Relaxed point defects in MgCdSeS (P3m1)

Each is one defect in a periodic cell, named by the atoms that it adds and removes. Nearby atoms may have rearranged, and its site needn't be the most stable one. Unless it was free, the lattice is the bulk crystal's, which may come from another functional.

Mg in place of one Se atom (Cd12Mg13S12Se11, charge +1, atomic moments summing to 0.5 μB), relaxed in r2SCAN+rVV10:
48
Lattice="8.3167 0 -6.7902 -4.1584 7.2025 -6.7902 4.1584 7.2025 6.7902" pbc="T T T"
Cd 5.632 6.347 -10.369
Cd 2.711 6.549 -10.441
Cd 4.13 9.037 -10.377
Se 0.228 7.124 -9.493
Se 6.067 10.65 -9.44
Se 6.204 3.765 -9.327
Mg 4.23 5.184 -7.961
Mg 0.028 7.214 -6.91
Mg 8.23 7.217 -6.903
Mg 6.255 10.867 -6.861
Mg 6.426 3.43 -6.73
S 8.462 2.315 -6.195
S 4.165 2.484 -6.216
S 6.08 5.944 -6.202
S 2.222 5.984 -6.225
S 0.056 9.6 -6.196
S 6.303 13.252 -6.171
S -2.043 6.038 -6.112
S 8.271 9.596 -6.149
S 4.187 9.753 -6.023
Mg 4.154 7.388 -5.533
Cd 4.181 2.37 -3.622
Cd 1.843 5.974 -3.557
Cd -0.046 9.627 -3.644
Cd 8.329 9.64 -3.609
Cd 6.307 5.885 -3.501
Cd 4.226 9.968 -3.454
Se 4.109 7.309 -2.854
Se 2.045 3.545 -2.694
Se 6.341 3.47 -2.651
Se -0.273 7.191 -2.685
Se 8.365 7.22 -2.662
Se 1.988 10.882 -2.57
Se 6.408 11.126 -2.521
Mg 2.134 3.571 -0.103
Mg 6.256 3.629 -0.075
Mg 4.103 7.175 -0.119
Mg 8.38 7.223 -0.072
Mg 2.003 10.861 0.006
Mg 6.092 10.691 0.066
S 2.011 5.985 0.506
S 6.238 6.06 0.512
S 4.034 9.547 0.624
Cd 2.036 5.836 3.072
Cd 6.37 6.055 3.071
Cd 4.037 9.531 3.208
Se 4.155 7.076 4.047
Mg 4.222 7.16 6.617

Mg in place of one Se atom (Cd12Mg13S12Se11, charge +3, atomic moments summing to 0.4 μB), relaxed in r2SCAN+rVV10:
48
Lattice="8.3167 0 -6.7902 -4.1584 7.2025 -6.7902 4.1584 7.2025 6.7902" pbc="T T T"
Cd 2.383 6.19 -10.494
Cd 5.964 6.171 -10.492
Se 0.172 7.177 -9.49
Se 6.279 10.75 -9.382
Se 6.105 3.775 -9.282
Mg 4.167 4.993 -7.8
Mg 0.067 7.216 -6.913
Mg 8.236 7.201 -6.876
Mg 6.257 10.858 -6.809
Mg 6.448 3.43 -6.682
S 8.475 2.267 -6.151
S 4.149 2.528 -6.244
S 6.069 5.922 -6.225
S -2.016 6.005 -6.192
S 2.231 5.965 -6.23
S 0.07 9.596 -6.231
S 6.276 13.271 -6.201
S 8.258 9.58 -6.144
S 4.194 9.752 -6.031
Mg 4.161 7.39 -5.549
Cd 4.112 2.389 -3.673
Cd 8.411 2.425 -3.652
Cd 0.063 9.638 -3.713
Cd 8.311 9.55 -3.637
Cd 6.298 5.874 -3.532
Cd 1.896 5.995 -3.547
Cd 4.185 9.953 -3.48
Se 4.14 7.31 -2.856
Se 2.008 3.568 -2.691
Se -0.194 7.248 -2.663
Se 8.363 7.16 -2.668
Se 6.271 3.447 -2.626
Se 2.013 10.945 -2.586
Se 6.409 11.008 -2.454
Mg 2.157 3.569 -0.105
Mg 4.082 7.159 -0.13
Mg 8.327 7.247 -0.095
Mg 0.07 14.319 -0.147
Mg 6.271 3.65 -0.028
Mg 1.976 10.814 -0.03
Mg 6.01 10.681 0.172
S 2.006 5.964 0.507
S 6.22 6.076 0.513
S 3.97 9.52 0.645
Cd 2.104 5.92 3.05
Cd 6.308 6.109 3.054
Cd 4.015 9.589 3.192
Se 4.148 7.178 4.095

Mg in place of one Se atom (Cd12Mg13S12Se11, charge -1, atomic moments summing to 0.3 μB), relaxed in r2SCAN+rVV10:
48
Lattice="8.3167 0 -6.7902 -4.1584 7.2025 -6.7902 4.1584 7.2025 6.7902" pbc="T T T"
Cd 5.633 5.641 -10.664
Cd 2.994 6.514 -10.355
Se 0.311 7.118 -9.485
Se 6.309 3.423 -9.414
Se 5.96 10.544 -9.399
Mg 5.333 7.888 -9.067
Mg 6.206 3.583 -6.864
Mg 0.028 7.197 -6.929
Mg 8.273 7.166 -6.799
Mg 6.234 10.849 -6.798
Mg 2.047 10.822 -6.694
S -2.021 5.951 -6.37
Mg 4.135 7.244 -6.426
S 8.28 2.406 -6.268
S 4.149 2.403 -6.11
S 2.047 6.007 -6.065
S -0.04 9.57 -6.133
S 8.294 9.57 -6.15
S 6.3 13.215 -6.132
S 6.226 5.952 -6.036
S 4.153 9.686 -6.007
Cd 7.627 2.07 -3.747
Cd -0.1 9.532 -3.585
Cd 8.252 9.597 -3.563
Cd 4.134 2.363 -3.536
Cd 1.9 6.027 -3.518
Cd 6.162 6.097 -3.488
Cd 4.281 9.839 -3.452
Se 2.022 3.582 -2.605
Se -0.38 7.083 -2.596
Se 4.009 7.34 -2.621
Se 1.976 10.769 -2.637
Se 6.36 11.122 -2.602
Se 8.334 7.183 -2.549
Se 6.067 3.761 -2.448
Mg 2.072 10.75 -0.082
Mg 6.262 10.815 -0.052
Mg 2.045 3.571 -0.032
Mg 4.163 7.174 -0.031
Mg 8.38 7.189 0.052
S 2.057 5.973 0.628
S 4.177 9.583 0.584
S 6.253 6.032 0.678
Cd 4.191 9.443 3.127
Cd 2.008 5.829 3.189
Cd 6.431 6.027 3.245
Se 4.167 7.017 4.098
Mg 4.174 7.184 6.68

Cd in place of one S atom (Cd13Mg12S11Se12, charge +4), loosely relaxed in r2SCAN+rVV10:
48
Lattice="8.3167 0 -6.7902 -4.1584 7.2025 -6.7902 4.1584 7.2025 6.7902" pbc="T T T"
Cd 4.188 9.639 -9.462
Se 6.304 3.567 -9.318
Se 4.155 7.092 -9.284
Se -0.003 7.205 -9.321
Se 6.399 10.886 -9.261
Mg 5.424 4.046 -6.969
Mg 0.027 7.136 -6.784
Mg 4.125 7.236 -6.689
Mg 6.215 10.748 -6.67
Mg 2.127 10.792 -6.688
S 3.995 2.372 -6.079
S -2.008 5.865 -6.088
S 2.094 5.943 -6.128
S 6.242 6.086 -6.105
S 0.076 9.526 -6.109
S 4.157 9.593 -6.107
S 8.345 9.624 -6.13
S 6.138 13.158 -6.108
Cd 4.199 2.34 -3.57
Cd 6.272 6.042 -3.586
Cd -2.048 6.094 -3.582
Cd 2.038 6.075 -3.639
Cd 8.3 9.534 -3.639
Cd 0.031 9.566 -3.594
Cd 6.205 13.24 -3.595
Cd 4.185 9.622 -3.537
Se 4.138 7.17 -2.632
Se 6.312 10.83 -2.632
Se 2.065 10.856 -2.636
Se 1.996 3.578 -2.53
Se 6.124 3.68 -2.492
Se 0.009 7.202 -2.541
Se 8.326 7.218 -2.537
Cd -0.004 2.401 -1.235
Mg 2.879 4.052 -0.184
Mg -0.01 13.461 -0.211
Mg 4.203 7.209 -0.104
Mg 2.061 10.736 -0.111
Mg 6.188 10.828 -0.107
Mg 0.011 7.24 -0.002
Mg 8.252 7.183 -0.002
S 4.15 9.592 0.364
S 6.183 5.996 0.656
S 2.134 6.125 0.703
Cd 4.142 9.618 2.728
Cd 6.331 6.021 3.144
Cd 2.006 6.006 3.212
Se 4.183 7.294 4.248

Cd in place of one S atom (Cd13Mg12S11Se12, charge -2), loosely relaxed in r2SCAN+rVV10:
48
Lattice="8.3167 0 -6.7902 -4.1584 7.2025 -6.7902 4.1584 7.2025 6.7902" pbc="T T T"
Se 5.851 10.571 -9.556
Se -0.016 7.221 -9.374
Se 4.151 7.231 -9.367
Se 6.253 3.556 -9.184
Mg 6.174 10.667 -6.993
Mg 8.323 7.16 -6.765
Mg -0.165 7.325 -6.799
Mg 4.063 7.266 -6.83
Mg 2.041 3.673 -6.654
Mg 2.151 10.866 -6.717
Mg 6.273 3.745 -6.518
Mg 8.34 14.086 -6.512
S 4.119 2.427 -6.2
S 1.97 6.123 -6.208
S 6.143 6.179 -6.072
S 4.146 9.599 -6.065
S 8.27 9.58 -6.133
S 0.092 9.707 -6.118
S 6.145 12.97 -6.107
S -1.967 5.779 -6.023
Cd 7.573 2.015 -4.373
Cd 4.369 2.396 -3.676
Cd 2.077 6.204 -3.694
Cd 8.349 9.627 -3.565
Cd -0.177 9.703 -3.571
Cd -2.078 5.94 -3.48
Cd 6.257 5.989 -3.541
Cd 4.161 9.653 -3.543
Cd 6.251 13.142 -3.542
Cd 0.058 2.361 -3.365
Se 2.258 3.732 -2.922
Se 8.38 7.191 -2.594
Se -0.004 7.255 -2.553
Se 2.015 10.793 -2.555
Se 6.308 3.633 -2.453
Se 4.18 7.242 -2.527
Se 6.246 10.768 -2.459
Mg 2.459 3.971 -0.35
Cd 0.437 2.361 0.047
Mg 8.397 7.217 -0.018
Mg 4.277 7.318 0.042
Mg 2.099 10.663 0.023
S 6.298 6.063 0.7
S 2.205 6.203 0.664
S 4.184 9.622 0.818
Cd 2.114 5.8 3.209
Cd 6.173 6.042 3.249
Se 4.08 7.103 4.376

Cd in place of one S atom (Cd13Mg12S11Se12, charge -4), relaxed in r2SCAN+rVV10:
48
Lattice="8.3167 0 -6.7902 -4.1584 7.2025 -6.7902 4.1584 7.2025 6.7902" pbc="T T T"
Cd 2.156 6.196 -10.415
Se 6.13 3.814 -9.699
Se 0.067 7.515 -9.512
Se 4.145 7.44 -9.227
Se 6.664 11.015 -9.079
Mg 5.907 3.699 -7.094
Mg -0.078 7.241 -6.948
Mg 8.196 7.037 -6.817
Mg 3.977 7.165 -6.723
Mg 6.127 10.615 -6.655
Mg 2.047 10.828 -6.712
S 3.858 2.429 -6.392
S -2.078 5.877 -6.327
Cd 8.011 2.21 -6.088
S 1.897 5.988 -6.099
S 6.045 6.038 -6.106
S 8.237 9.433 -6.137
S 0.036 9.573 -6.069
S 6.059 12.99 -6.143
S 4.045 9.525 -6.005
Cd 5.792 2.025 -4.49
Cd -2.318 6.288 -3.831
Cd 8.871 2.806 -3.716
Cd 6.104 5.831 -3.57
Cd 0.108 9.56 -3.558
Cd 8.275 9.567 -3.58
Cd 1.967 5.755 -3.506
Cd 4.185 9.595 -3.473
Se 2.51 3.458 -2.585
Se -0.09 7.134 -2.608
Se 8.244 7.147 -2.648
Se 4.071 7.166 -2.576
Se 2.137 10.906 -2.569
Se 6.233 10.942 -2.629
Se 6.512 3.609 -2.385
Cd 0.066 2.655 -1.938
Mg -0.124 14.102 -0.209
Mg 8.283 7.235 -0.062
Mg 2.048 3.573 0.044
Mg 4.147 7.267 0.028
Mg 2.049 10.645 0.037
Mg 5.954 10.793 -0.017
S 2.062 6.036 0.573
S 6.215 6.021 0.65
S 4.049 9.553 0.725
Cd 2.042 6.004 3.096
Cd 6.335 6.167 3.198
Se 4.125 7.267 4

Cd in place of one S atom (Cd13Mg12S11Se12, charge +3, atomic moments summing to 0.4 μB), relaxed in r2SCAN+rVV10:
48
Lattice="8.3167 0 -6.7902 -4.1584 7.2025 -6.7902 4.1584 7.2025 6.7902" pbc="T T T"
Cd 4.181 9.638 -9.538
Se 6.31 3.567 -9.351
Se 4.155 7.095 -9.324
Se -0.013 7.206 -9.333
Se 6.389 10.883 -9.302
Mg 5.668 3.914 -6.899
Mg 0.019 7.155 -6.791
Mg 4.114 7.211 -6.731
Mg 2.104 10.818 -6.724
Mg 6.241 10.757 -6.711
S 4.154 9.596 -6.162
S 4.031 2.374 -6.101
S -2.016 5.889 -6.105
S 2.076 5.954 -6.139
S 6.231 6.086 -6.113
S 0.073 9.541 -6.111
S 8.344 9.606 -6.138
S 6.149 13.154 -6.11
Cd 4.176 2.348 -3.585
Cd 2.055 6.041 -3.636
Cd -2.04 6.057 -3.589
Cd 6.261 6.058 -3.589
Cd 0.046 9.562 -3.589
Cd 4.178 9.617 -3.593
Cd 8.321 9.564 -3.636
Cd 6.192 13.222 -3.589
Se 2.007 3.574 -2.562
Se 0.015 7.192 -2.552
Se 4.135 7.192 -2.633
Se 2.085 10.846 -2.637
Se 6.289 10.81 -2.639
Se 6.125 3.682 -2.527
Se 8.325 7.224 -2.549
Cd 0.003 2.401 -0.987
Mg 2.63 3.91 -0.104
Mg 4.195 7.202 -0.096
Mg 2.065 10.746 -0.102
Mg 6.2 10.822 -0.102
Mg -0.007 13.73 -0.132
Mg 0.006 7.228 -0.01
Mg 8.27 7.186 -0.008
S 4.154 9.59 0.437
S 6.204 6.01 0.652
S 2.118 6.102 0.685
Cd 4.159 9.618 2.837
Cd 2.025 6.028 3.201
Cd 6.289 6.024 3.154
Se 4.171 7.293 4.221

Cd in place of one S atom (Cd13Mg12S11Se12, charge -1, atomic moments summing to 0.3 μB), relaxed in r2SCAN+rVV10:
48
Lattice="8.3167 0 -6.7902 -4.1584 7.2025 -6.7902 4.1584 7.2025 6.7902" pbc="T T T"
Se 5.859 10.587 -9.548
Se -0.01 7.23 -9.359
Se 4.152 7.288 -9.442
Se 6.264 3.561 -9.161
Mg 6.196 10.685 -6.982
Mg 4.12 7.245 -6.878
Mg -0.09 7.293 -6.79
Mg 2.009 3.665 -6.682
Mg 2.2 10.834 -6.705
Mg 8.309 14.046 -6.622
Mg 6.134 3.647 -6.523
S 4.038 2.374 -6.171
S 2.028 6.103 -6.219
S 6.18 6.093 -6.102
S 4.195 9.568 -6.072
S 8.288 9.593 -6.111
S 0.156 9.661 -6.085
S 6.143 13.003 -6.105
S -1.99 5.849 -6.019
Cd 7.535 2.126 -4.325
Cd 2.093 6.219 -3.704
Cd 4.297 2.411 -3.646
Cd 6.249 6.012 -3.558
Cd -2.064 5.957 -3.46
Cd 4.159 9.648 -3.548
Cd 8.349 9.629 -3.548
Cd -0.168 9.707 -3.543
Cd 6.246 13.151 -3.533
Se 2.207 3.756 -2.87
Se 8.372 7.196 -2.593
Se 4.184 7.249 -2.52
Se 0.012 7.259 -2.543
Se 2.024 10.803 -2.548
Se 6.245 10.777 -2.475
Se 6.252 3.661 -2.444
Mg 2.6 3.924 -0.33
Cd 0.474 2.386 0.046
Mg 0.025 7.173 0.031
Mg 8.346 7.183 -0.02
Mg 4.247 7.309 0.048
Mg 2.084 10.716 0.026
S 6.265 6.033 0.71
S 2.195 6.142 0.674
S 4.15 9.631 0.801
Cd 2.091 5.809 3.218
Cd 6.203 6.036 3.254
Cd 4.203 9.583 3.38
Se 4.087 7.127 4.332

Cd in place of one S atom (Cd13Mg12S11Se12, charge -3, atomic moments summing to 0.3 μB), loosely relaxed in r2SCAN+rVV10:
48
Lattice="8.3167 0 -6.7902 -4.1584 7.2025 -6.7902 4.1584 7.2025 6.7902" pbc="T T T"
Cd 2.125 6.159 -10.358
Se 6.171 3.765 -9.671
Se 0.064 7.529 -9.501
Se 4.162 7.416 -9.27
Se 6.664 11.034 -9.077
Mg 5.794 3.64 -7.116
Mg -0.064 7.241 -6.933
Mg 8.197 7.074 -6.818
Mg 4.018 7.152 -6.748
Mg 2.061 10.813 -6.714
Mg 6.139 10.671 -6.64
S 3.813 2.395 -6.345
S -2.139 5.962 -6.297
Cd 8.006 2.291 -6.07
S 1.919 5.989 -6.117
S 6.076 5.964 -6.129
S 8.236 9.466 -6.134
S 0.048 9.569 -6.052
S 6.068 13.061 -6.115
S 4.077 9.52 -6.023
Cd 5.754 2.027 -4.463
Cd -2.256 6.229 -3.771
Cd 8.866 2.766 -3.651
Cd 6.097 5.838 -3.574
Cd 8.289 9.556 -3.587
Cd 1.985 5.76 -3.528
Cd 0.123 9.583 -3.539
Cd 4.184 9.586 -3.487
Se 2.521 3.46 -2.602
Se 8.239 7.143 -2.649
Se -0.058 7.152 -2.606
Se 4.072 7.166 -2.576
Se 2.159 10.926 -2.565
Se 6.246 10.911 -2.62
Se 6.512 3.609 -2.393
Cd 0.109 2.601 -1.965
Mg 8.236 7.217 -0.069
Mg 2.128 3.583 0.006
Mg 4.119 7.286 0.03
Mg 2.031 10.705 0.034
Mg 5.931 10.789 -0.01
S 2.042 6.021 0.575
S 6.185 6.008 0.645
S 4.01 9.58 0.73
Cd 2.021 6 3.089
Cd 6.362 6.163 3.179
Se 4.133 7.263 3.95
Mg 3.985 6.893 6.49

Cd in place of one Se atom (Cd13Mg12S12Se11, charge +2), relaxed in r2SCAN+rVV10:
48
Lattice="8.3167 0 -6.7902 -4.1584 7.2025 -6.7902 4.1584 7.2025 6.7902" pbc="T T T"
Se 6.226 3.603 -9.351
Se 0.048 7.18 -9.384
Se 6.211 10.695 -9.391
Cd 4.221 6.967 -8.756
Mg 6.21 3.558 -6.764
Mg 0.024 7.202 -6.811
Mg 2.083 10.776 -6.783
Mg 6.256 10.762 -6.817
Mg 2.084 3.596 -6.738
Mg 8.281 7.181 -6.75
S 4.143 2.362 -6.154
S -2.076 5.991 -6.197
S 6.155 5.991 -6.156
S -0.007 9.588 -6.188
S 8.322 9.584 -6.157
S 6.251 13.186 -6.209
S 8.298 2.333 -6.133
S 2.097 6.017 -6.104
S 4.179 9.606 -6.089
Mg 4.136 7.237 -5.503
Cd -1.92 5.879 -3.736
Cd 0.027 9.631 -3.682
Cd 6.174 13.199 -3.737
Cd 8.331 2.289 -3.628
Cd 4.113 2.379 -3.633
Cd 8.345 9.565 -3.644
Cd 6.352 5.845 -3.542
Cd 1.897 5.935 -3.495
Cd 4.241 9.826 -3.503
Se 4.159 7.22 -2.812
Se 6.261 3.442 -2.575
Se 2.017 3.524 -2.602
Se 8.363 7.172 -2.632
Se 2.056 10.844 -2.609
Se -0.119 7.273 -2.546
Se 6.388 10.917 -2.532
Mg 4.136 7.177 -0.107
Mg 8.303 7.184 -0.062
Mg 2.056 3.559 -0.028
Mg 2.071 10.774 -0.048
S 2.064 5.969 0.573
S 6.218 5.992 0.56
S 4.146 9.57 0.58
Cd 2.084 5.896 3.117
Cd 6.262 6.03 3.097
Cd 4.1 9.524 3.122
Se 4.148 7.133 4.139
Mg 4.162 7.178 6.693

Cd in place of one Se atom (Cd13Mg12S12Se11, charge +4), loosely relaxed in r2SCAN+rVV10:
48
Lattice="8.3167 0 -6.7902 -4.1584 7.2025 -6.7902 4.1584 7.2025 6.7902" pbc="T T T"
Se -0.009 7.289 -9.442
Se 6.344 10.78 -9.398
Se 6.092 3.704 -9.294
Cd 4.163 5.01 -7.75
Mg 0.077 7.221 -6.895
Mg 6.249 10.825 -6.852
Mg 8.277 7.188 -6.809
Mg 6.448 3.425 -6.683
S 4.147 2.499 -6.251
S 0.071 9.595 -6.269
S 6.129 5.925 -6.163
S -1.988 5.969 -6.234
S 8.259 9.582 -6.188
S 6.235 13.241 -6.249
S 8.477 2.288 -6.137
S 2.193 5.988 -6.149
S 4.2 9.737 -6.043
Mg 4.186 7.382 -5.527
Cd 5.829 13.063 -3.861
Cd -1.63 5.82 -3.831
Cd 0.083 9.687 -3.787
Cd 4.109 2.461 -3.712
Cd 8.405 2.769 -3.713
Cd 8.277 9.549 -3.712
Cd 6.313 5.876 -3.473
Cd 4.135 9.924 -3.499
Cd 1.989 6.036 -3.445
Se 4.204 7.336 -2.82
Se 1.988 3.581 -2.702
Se 8.378 7.187 -2.698
Se 6.237 3.455 -2.585
Se -0.068 7.36 -2.588
Se 2.01 10.988 -2.619
Se 6.387 10.962 -2.454
Mg 2.16 3.564 -0.123
Mg 4.092 7.161 -0.117
Mg 8.299 7.241 -0.143
Mg 1.981 10.778 -0.083
Mg 6.277 3.658 0.007
Mg 0.065 14.327 -0.038
Mg 6.005 10.694 0.214
S 2.036 5.948 0.519
S 6.218 6.081 0.531
S 3.969 9.52 0.65
Cd 2.131 5.95 3.048
Cd 6.175 6.168 3.061
Cd 4.042 9.544 3.182
Se 4.089 7.208 4.208

Cd in place of one Se atom (Cd13Mg12S12Se11, charge -2), relaxed in r2SCAN+rVV10:
48
Lattice="8.3167 0 -6.7902 -4.1584 7.2025 -6.7902 4.1584 7.2025 6.7902" pbc="T T T"
Cd 2.829 6.44 -10.757
Cd 5.631 5.855 -10.653
Se 6.322 3.542 -9.466
Se 0.313 7.096 -9.52
Se 5.909 10.569 -9.535
Cd 4.419 7.367 -8.622
Mg 6.229 3.635 -6.895
Mg 0.096 7.209 -6.937
Mg 6.17 10.737 -6.948
Mg 2.138 3.678 -6.791
Mg 8.225 7.164 -6.803
Mg 2.093 10.794 -6.658
S 8.319 2.422 -6.403
S -1.995 6.012 -6.392
S 6.258 13.147 -6.418
S 8.28 9.591 -6.195
S 4.184 2.419 -6.127
S -0.008 9.575 -6.12
Mg 4.21 7.251 -5.98
S 2.034 6.012 -5.939
S 6.322 5.895 -5.849
S 4.18 9.753 -5.834
Cd 7.847 1.947 -3.88
Cd 4.261 2.366 -3.555
Cd -0.162 9.476 -3.556
Cd 8.266 9.712 -3.623
Cd 1.813 6.033 -3.403
Cd 6.274 5.986 -3.303
Cd 4.303 9.899 -3.295
Se 4.061 7.315 -2.681
Se 2.133 3.555 -2.623
Se -0.413 7.06 -2.58
Se 8.387 7.308 -2.593
Se 1.927 10.77 -2.62
Se 6.402 11.189 -2.553
Se 6.253 3.605 -2.413
Mg 2.1 3.594 -0.054
Mg 4.16 7.208 -0.065
Mg 2.063 10.804 -0.067
Mg 8.357 7.222 -0.025
S 2.066 6.008 0.588
S 6.252 6.043 0.631
S 4.187 9.62 0.565
Cd 4.211 9.522 3.135
Cd 2.008 5.822 3.173
Cd 6.429 6.017 3.211
Se 4.179 7.064 4.014
Mg 4.193 7.189 6.594

Cd in place of one Se atom (Cd13Mg12S12Se11, charge +1, atomic moments summing to 0.5 μB), relaxed in r2SCAN+rVV10:
48
Lattice="8.3167 0 -6.7902 -4.1584 7.2025 -6.7902 4.1584 7.2025 6.7902" pbc="T T T"
Cd 3.991 9.38 -10.303
Se 0.062 7.173 -9.378
Se 6.126 10.693 -9.419
Se 6.341 3.442 -9.35
Cd 4.27 7.014 -8.827
Mg 6.267 10.783 -6.854
Mg 2.107 3.596 -6.774
Mg 6.236 3.556 -6.783
Mg 0.014 7.197 -6.791
Mg 8.294 7.192 -6.807
Mg 2.066 10.784 -6.787
S -2.058 5.976 -6.164
S 6.163 6.012 -6.182
S -0.009 9.586 -6.158
S 8.325 9.589 -6.164
S 6.274 13.203 -6.203
S 4.156 2.37 -6.142
S 8.299 2.35 -6.072
S 2.098 6.005 -6.113
S 4.179 9.632 -6.101
Mg 4.128 7.25 -5.55
Cd 6.283 13.294 -3.718
Cd 4.129 2.382 -3.611
Cd -2.151 5.801 -3.646
Cd 6.352 5.944 -3.579
Cd -0.039 9.593 -3.63
Cd 8.372 9.599 -3.634
Cd 1.884 5.914 -3.512
Cd 4.236 9.856 -3.524
Se 4.127 7.257 -2.838
Se 2.027 3.517 -2.579
Se 6.17 3.601 -2.559
Se -0.157 7.196 -2.59
Se 8.383 7.194 -2.627
Se 2.03 10.813 -2.607
Se 6.386 10.944 -2.565
Mg 4.154 7.171 -0.144
Mg 8.327 7.193 -0.058
Mg 2.044 3.551 0.004
Mg 2.084 10.786 -0.042
S 2.078 5.98 0.564
S 6.235 6.003 0.57
S 4.174 9.56 0.552
Cd 2.094 5.891 3.115
Cd 6.297 6.001 3.11
Cd 4.187 9.443 3.091
Se 4.181 7.076 4.161
Mg 4.201 7.202 6.724

Cd in place of one Se atom (Cd13Mg12S12Se11, charge +3, atomic moments summing to 0.5 μB), relaxed in r2SCAN+rVV10:
48
Lattice="8.3167 0 -6.7902 -4.1584 7.2025 -6.7902 4.1584 7.2025 6.7902" pbc="T T T"
Se 0.035 7.208 -9.382
Se 6.306 10.763 -9.372
Se 6.16 3.631 -9.332
Cd 4.204 5.675 -8.399
Mg 0.048 7.205 -6.821
Mg 8.266 7.172 -6.793
Mg 2.092 10.821 -6.768
Mg 6.26 10.795 -6.81
Mg 6.267 3.482 -6.73
Mg 2.024 3.533 -6.645
S 4.147 2.363 -6.186
S 8.369 2.354 -6.166
S 6.111 5.946 -6.197
S -2.052 5.996 -6.185
S 2.168 6 -6.176
S 0.024 9.593 -6.214
S 8.295 9.569 -6.166
S 6.261 13.211 -6.201
S 4.187 9.712 -6.037
Mg 4.156 7.339 -5.571
Cd 6.061 13.153 -3.759
Cd 4.117 2.378 -3.671
Cd 8.375 2.722 -3.721
Cd -1.93 5.949 -3.731
Cd 8.328 9.494 -3.675
Cd 0.065 9.654 -3.717
Cd 6.287 5.864 -3.531
Cd 1.929 5.989 -3.536
Cd 4.175 9.891 -3.482
Se 4.156 7.289 -2.835
Se 2.038 3.576 -2.659
Se 8.357 7.126 -2.656
Se 6.226 3.457 -2.567
Se -0.096 7.296 -2.581
Se 2.027 10.929 -2.583
Se 6.42 10.898 -2.47
Mg 2.114 3.584 -0.086
Mg 4.115 7.182 -0.126
Mg 8.301 7.177 -0.083
Mg 0.031 14.377 -0.054
Mg 2.03 10.788 -0.032
S 2.052 5.976 0.552
S 6.202 6.033 0.56
S 4.084 9.564 0.601
Cd 2.143 5.95 3.088
Cd 6.228 6.103 3.09
Cd 4.117 9.566 3.131
Se 4.136 7.212 4.183

Cd in place of one Se atom (Cd13Mg12S12Se11, charge -1, atomic moments summing to 0.5 μB), relaxed in r2SCAN+rVV10:
48
Lattice="8.3167 0 -6.7902 -4.1584 7.2025 -6.7902 4.1584 7.2025 6.7902" pbc="T T T"
Cd 5.668 6.054 -10.693
Cd 2.795 6.387 -10.65
Cd 3.926 9.103 -10.657
Se 6.256 3.703 -9.482
Se 0.323 7.09 -9.536
Se 5.977 10.6 -9.525
Cd 4.503 7.402 -8.411
Mg 6.198 3.625 -6.889
Mg 0.088 7.209 -6.947
Mg 6.178 10.746 -6.916
Mg 2.121 3.668 -6.77
Mg 8.204 7.166 -6.786
Mg 2.092 10.77 -6.7
S 8.28 2.381 -6.388
S -2.026 6.027 -6.407
S 6.264 13.152 -6.356
S -0.02 9.577 -6.154
S 8.275 9.587 -6.179
S 4.164 2.397 -6.14
S 2.019 6.012 -5.945
S 6.307 5.877 -5.844
S 4.173 9.751 -5.841
Mg 4.189 7.24 -5.73
Cd 4.227 2.364 -3.578
Cd -0.101 9.517 -3.596
Cd 8.276 9.684 -3.611
Cd 1.777 6.001 -3.408
Cd 6.328 5.87 -3.291
Cd 4.3 9.92 -3.307
Se 4.092 7.277 -2.765
Se 2.097 3.531 -2.629
Se -0.416 7.122 -2.58
Se 8.392 7.283 -2.593
Se 1.95 10.813 -2.616
Se 6.333 3.444 -2.47
Se 6.418 11.175 -2.536
Mg 2.068 3.577 -0.062
Mg 4.141 7.204 -0.11
Mg 2.045 10.801 -0.056
Mg 8.354 7.199 -0.025
S 2.05 5.998 0.547
S 4.162 9.612 0.544
S 6.23 6.02 0.575
Cd 2.019 5.849 3.123
Cd 6.416 6.036 3.147
Cd 4.114 9.59 3.119
Se 4.174 7.114 3.971
Mg 4.159 7.17 6.544
